Relaxed crystal structures

ErCoC2 (Amm2), relaxed in r2SCAN:
{"group": "Amm2", "cell": {"a": 3.499, "b": 4.456, "c": 5.933}, "sites": [["Er", "2a", 0, 0, 0], ["Co", "2b", 0.5, 0, 0.3842], ["C", "4e", 0.5, 0.1544, 0.693]]}

Er2Cr2C3 (C2/m), relaxed in r2SCAN:
{"group": "C2/m", "cell": {"a": 10.386, "b": 3.353, "c": 5.481, "beta": 106.03}, "sites": [["Er", "4i", 0.393, 0, 0.6834], ["Cr", "4i", 0.1555, 0, 0.8872], ["C", "2a", 0, 0, 0], ["C", "4i", 0.2845, 0, 0.232]]}

TmNiC2 (Amm2), relaxed in r2SCAN:
{"group": "Amm2", "cell": {"a": 3.496, "b": 4.463, "c": 5.932}, "sites": [["Tm", "2a", 0, 0, 0], ["Ni", "2b", 0.5, 0, 0.3909], ["C", "4e", 0.5, 0.1535, 0.7005]]}

Sm2Cr2C3 (C2/m), relaxed in r2SCAN:
{"group": "C2/m", "cell": {"a": 10.397, "b": 3.475, "c": 5.672, "beta": 105.15}, "sites": [["Sm", "4i", 0.3973, 0, 0.6812], ["Cr", "4i", 0.1578, 0, 0.896], ["C", "2a", 0, 0, 0], ["C", "4i", 0.2929, 0, 0.2177]]}
